Relaxed point defects in ReW3C4 (P-6m2)

Each is one defect in a periodic cell, named by the atoms that it adds and removes. Nearby atoms may have rearranged, and its site needn't be the most stable one. Unless it was free, the lattice is the bulk crystal's, which may come from another functional.

One C vacancy (C35Re9W27), relaxed in r2SCAN:
71
Lattice="8.7102 5.0288 0 -8.7102 5.0288 0 2.9034 5.0288 8.45" pbc="T T T"
W -4.337 2.524 0.003
W 1.454 2.514 0.001
W -5.808 5.032 0
Re 2.906 5.031 0.01
W 5.815 5.041 0.005
W -4.357 7.543 0.004
W -1.452 7.522 0.002
W 1.445 7.531 0.002
Re 0.001 10.054 0.003
C -0.004 1.686 1.407
C -4.31 4.211 1.409
C 1.441 4.19 1.41
C 4.355 4.2 1.412
C -5.803 6.703 1.408
C -2.898 6.656 1.408
C -0.018 6.662 1.408
C 2.909 6.697 1.41
C 5.835 6.743 1.409
C -1.442 9.218 1.407
C 1.444 9.215 1.405
W 1.454 2.512 2.816
Re -2.92 5.039 2.838
W -0.008 5.002 2.837
Re 2.907 5.029 2.813
W 5.814 5.041 2.815
W -4.358 7.543 2.816
W -1.451 7.523 2.814
W 1.445 7.53 2.812
W 4.373 7.554 2.815
W 7.278 7.565 2.835
Re 0 10.054 2.807
W 2.903 10.06 2.812
C -1.473 4.205 4.218
C 1.463 4.203 4.224
C 4.349 4.198 4.222
C -2.909 6.696 4.238
C -0.002 6.7 4.227
C 2.904 6.696 4.223
C 5.81 6.712 4.23
C -1.444 9.223 4.218
C 1.439 9.221 4.213
C 4.361 9.229 4.239
C -0.006 11.719 4.219
C 2.9 11.733 4.223
W -0.006 5.033 5.639
Re 2.903 5.029 5.633
W -4.361 7.541 5.635
W -1.451 7.543 5.633
W 1.445 7.546 5.628
W 4.355 7.543 5.632
W 7.253 7.551 5.637
W -2.904 10.064 5.632
Re -0.004 10.057 5.622
W 2.895 10.059 5.63
Re 5.805 10.061 5.645
W 1.452 12.572 5.635
C 0.003 6.71 7.039
C 2.899 6.689 7.043
C 5.806 6.708 7.043
C -4.365 9.222 7.044
C -1.446 9.229 7.028
C 1.428 9.231 7.048
C 4.365 9.233 7.048
C 10.171 9.223 7.044
C -0.005 11.725 7.027
C 2.899 11.728 7.037
C 5.807 11.726 7.049
C 7.251 9.23 7.054
W 1.471 7.563 8.43
W 2.894 10.03 8.431
Re -0.017 10.067 8.428
